Relaxed crystal structures

Bi2CuFeO6 (R3), relaxed in r2SCAN:
{"group": "R3", "cell": {"a": 5.519, "c": 13.659}, "sites": [["Bi", "3a", 0, 0, 0], ["Bi", "3a", 0, 0, 0.497], ["Fe", "3a", 0, 0, 0.2213], ["Cu", "3a", 0, 0, 0.7181], ["O", "9b", 0.447, 0.0115, 0.956], ["O", "9b", 0.9792, 0.5555, 0.4567]]}

Ba2CuFeO5 (Pmmm), relaxed in r2SCAN+U:
{"group": "Pmmm", "cell": {"a": 3.95, "b": 3.937, "c": 7.944}, "sites": [["Ba", "2t", 0.5, 0.5, 0.2464], ["Fe", "1a", 0, 0, 0], ["Cu", "1c", 0, 0, 0.5], ["O", "1b", 0.5, 0, 0], ["O", "1e", 0, 0.5, 0], ["O", "2q", 0, 0, 0.265], ["O", "1g", 0, 0.5, 0.5]]}

Sr2CuFeO5 (Pmmm), relaxed in r2SCAN+U:
{"group": "Pmmm", "cell": {"a": 3.726, "b": 3.876, "c": 7.792}, "sites": [["Sr", "2t", 0.5, 0.5, 0.242], ["Fe", "1a", 0, 0, 0], ["Cu", "1c", 0, 0, 0.5], ["O", "1b", 0.5, 0, 0], ["O", "1e", 0, 0.5, 0], ["O", "2q", 0, 0, 0.2629], ["O", "1g", 0, 0.5, 0.5]]}

Ba2CuFeO5 (P4/mmm), relaxed in r2SCAN+U:
{"group": "P4/mmm", "cell": {"a": 5.618, "c": 3.918}, "sites": [["Ba", "2e", 0, 0.5, 0.5], ["Fe", "1a", 0, 0, 0], ["Cu", "1c", 0.5, 0.5, 0], ["O", "4j", 0.2651, 0.2651, 0], ["O", "1b", 0, 0, 0.5]]}

Ba2CuFeO5 (Pmc21), relaxed in r2SCAN+U:
{"group": "Pmc2_1", "cell": {"a": 3.934, "b": 5.738, "c": 11.241}, "sites": [["Ba", "2b", 0.5, 0.0228, 0.365], ["Ba", "2b", 0.5, 0.4885, 0.128], ["Fe", "2a", 0, -0.0509, 0.129], ["Cu", "2a", 0, 0.4962, 0.3734], ["O", "2a", 0, 0.7425, -0.0057], ["O", "2a", 0, 0.2171, 0.2177], ["O", "2a", 0, 0.7339, 0.257], ["O", "2b", 0.5, -0.0132, 0.1093], ["O", "2b", 0.5, 0.5209, 0.3838]]}
